Relaxed structures: MnPt6In

Shear strain was applied to MnPt6In between [110] and [001]. The strain is the decrease of the right angle between them, in hundredths of a radian. Only the atoms relaxed in the strained cells.

MnPt6In (P4/mmm), spin-polarized, relaxed in r2SCAN (VASP):
{"group": "P4/mmm", "cell": {"a": 3.968, "c": 7.931}, "sites": [["In", "1b", 0, 0, 0.5], ["Mn", "1a", 0, 0, 0], ["Pt", "1c", 0.5, 0.5, 0], ["Pt", "1d", 0.5, 0.5, 0.5], ["Pt", "4i", 0, 0.5, 0.2415]]}

MnPt6In (P4/mmm), spin-polarized, relaxed in SCAN (VASP):
{"group": "P4/mmm", "cell": {"a": 3.919, "c": 7.846}, "sites": [["In", "1b", 0, 0, 0.5], ["Mn", "1a", 0, 0, 0], ["Pt", "1c", 0.5, 0.5, 0], ["Pt", "1d", 0.5, 0.5, 0.5], ["Pt", "4i", 0, 0.5, 0.2406]]}

MnPt6In (P4/mmm), spin-polarized, relaxed in r2SCAN-L (VASP):
{"group": "P4/mmm", "cell": {"a": 3.994, "c": 7.977}, "sites": [["In", "1b", 0, 0, 0.5], ["Mn", "1a", 0, 0, 0], ["Pt", "1c", 0.5, 0.5, 0], ["Pt", "1d", 0.5, 0.5, 0.5], ["Pt", "4i", 0, 0.5, 0.241]]}

MnPt6In (P4/mmm), +1.8% shear strain between [110] and [001], spin-polarized, relaxed in r2SCAN (VASP):
{"group": "C2/m", "cell": {"a": 5.612, "b": 5.612, "c": 7.931, "beta": 91.03}, "sites": [["In", "2c", 0, 0, 0.5], ["Mn", "2a", 0, 0, 0], ["Pt", "2b", 0, 0.5, 0], ["Pt", "2d", 0, 0.5, 0.5], ["Pt", "8j", 0.2486, 0.2502, 0.7586]]}

MnPt6In (P4/mmm), +1.8% shear strain between [110] and [001], spin-polarized, relaxed in PBEsol (VASP):
{"group": "C2/m", "cell": {"a": 5.559, "b": 5.559, "c": 7.87, "beta": 91.03}, "sites": [["In", "2c", 0, 0, 0.5], ["Mn", "2a", 0, 0, 0], ["Pt", "2b", 0, 0.5, 0], ["Pt", "2d", 0, 0.5, 0.5], ["Pt", "8j", 0.2484, 0.2503, 0.7603]]}

MnPt6In (P4/mmm), +3.6% shear strain between [110] and [001], spin-polarized, relaxed in r2SCAN (VASP):
{"group": "C2/m", "cell": {"a": 5.613, "b": 5.612, "c": 7.932, "beta": 92.06}, "sites": [["In", "2c", 0, 0, 0.5], ["Mn", "2a", 0, 0, 0], ["Pt", "2b", 0, 0.5, 0], ["Pt", "2d", 0, 0.5, 0.5], ["Pt", "8j", 0.2471, 0.2504, 0.7587]]}

MnPt6In (P4/mmm), +3.6% shear strain between [110] and [001], spin-polarized, relaxed in PBEsol (VASP):
{"group": "C2/m", "cell": {"a": 5.56, "b": 5.559, "c": 7.871, "beta": 92.06}, "sites": [["In", "2c", 0, 0, 0.5], ["Mn", "2a", 0, 0, 0], ["Pt", "2b", 0, 0.5, 0], ["Pt", "2d", 0, 0.5, 0.5], ["Pt", "8j", 0.2469, 0.2506, 0.7605]]}

MnPt6In (P4/mmm), +5.4% shear strain between [110] and [001], spin-polarized, relaxed in r2SCAN (VASP):
{"group": "C2/m", "cell": {"a": 5.614, "b": 5.612, "c": 7.934, "beta": 93.09}, "sites": [["In", "2c", 0, 0, 0.5], ["Mn", "2a", 0, 0, 0], ["Pt", "2b", 0, 0.5, 0], ["Pt", "2d", 0, 0.5, 0.5], ["Pt", "8j", 0.2455, 0.2506, 0.759]]}

MnPt6In (P4/mmm), +5.4% shear strain between [110] and [001], spin-polarized, relaxed in PBEsol (VASP):
{"group": "C2/m", "cell": {"a": 5.561, "b": 5.559, "c": 7.873, "beta": 93.09}, "sites": [["In", "2c", 0, 0, 0.5], ["Mn", "2a", 0, 0, 0], ["Pt", "2b", 0, 0.5, 0], ["Pt", "2d", 0, 0.5, 0.5], ["Pt", "8j", 0.2451, 0.2509, 0.7607]]}

MnPt6In (P4/mmm), +5.4% shear strain between [110] and [001], spin-polarized, relaxed in SCAN (VASP):
{"group": "C2/m", "cell": {"a": 5.545, "b": 5.543, "c": 7.847, "beta": 93.09}, "sites": [["In", "2c", 0, 0, 0.5], ["Mn", "2a", 0, 0, 0], ["Pt", "2b", 0, 0.5, 0], ["Pt", "2d", 0, 0.5, 0.5], ["Pt", "8j", 0.2447, 0.2506, 0.7599]]}

MnPt6In (P4/mmm), +5.4% shear strain between [110] and [001], spin-polarized, relaxed in r2SCAN-L (VASP):
{"group": "C2/m", "cell": {"a": 5.651, "b": 5.649, "c": 7.979, "beta": 93.09}, "sites": [["In", "2c", 0, 0, 0.5], ["Mn", "2a", 0, 0, 0], ["Pt", "2b", 0, 0.5, 0], ["Pt", "2d", 0, 0.5, 0.5], ["Pt", "8j", 0.2455, 0.2507, 0.7594]]}
